Relaxed surfaces of CsSnH3 (R3m)

Miller indices refer to the conventional cell with roughly a = 6.6 Å, c = 8.2 Å. A slab's termination, or an adsorbate's site, needn't be the most stable one. Unless it was free, the lattice is the bulk crystal's, which may come from another functional.

A (02-21) slab (12 Cs, 36 H and 12 Sn atoms), relaxed in r2SCAN+rVV10 with the first 28 atoms held:
60
Lattice="6.6441 0 0 -0.3623 11.7096 0 0 0 33.015" pbc="T T F"
H 1.709 4.998 13.408
H 4.85 10.853 13.408
Cs 3.004 1.797 13.735
Cs 6.145 7.652 13.735
H 6.346 2.305 14.099
H 5.031 4.502 14.099
H 2.843 8.16 14.099
H 1.528 10.357 14.099
Sn 6.317 3.78 15.156
Sn 2.814 9.635 15.156
H 5.031 3.01 16.18
H 1.528 8.865 16.18
Cs 2.822 5.664 16.507
Cs 5.963 11.519 16.507
H 3.024 0.317 16.871
H 1.709 2.515 16.871
H 6.165 6.172 16.871
H 4.85 8.369 16.871
Sn 2.995 1.792 17.929
Sn 6.136 7.647 17.929
H 1.709 1.023 18.953
H 4.85 6.877 18.953
Cs 6.145 3.677 19.28
Cs 2.641 9.531 19.28
H 5.031 0.527 19.644
H 2.843 4.184 19.644
H 1.528 6.382 19.644
H 5.984 10.039 19.644
Cs 5.974 11.506 8.413
H 2.913 0.093 8.627
H 1.504 2.269 8.61
H 5.832 6.237 8.598
H 4.75 8.63 8.728
Sn 3.091 1.782 9.307
Sn 6.27 7.817 9.292
Cs 6.229 3.995 10.748
H 2.251 1.222 10.793
H 5.469 7.38 10.842
Cs 2.817 9.464 10.998
H 5.206 0.643 11.317
H 2.89 4.193 11.317
H 6.183 10.177 11.318
H 1.601 6.46 11.35
Sn 2.943 5.711 12.292
Sn 6.129 11.644 12.384
Sn 2.756 5.624 20.731
Sn 5.845 11.451 20.782
H 4.467 10.618 21.604
H 1.422 4.839 21.695
Cs 5.893 7.659 21.928
Cs 2.855 1.568 22.047
H 5.199 3.718 22.135
H 2.235 8.522 22.083
Sn 2.351 9.518 23.598
Sn 6.115 3.464 23.662
H 5.929 5.227 24.067
H 3.758 8.502 24.097
H 1.227 8.316 24.363
H 4.553 3.091 24.483
Cs 2.684 5.61 24.547
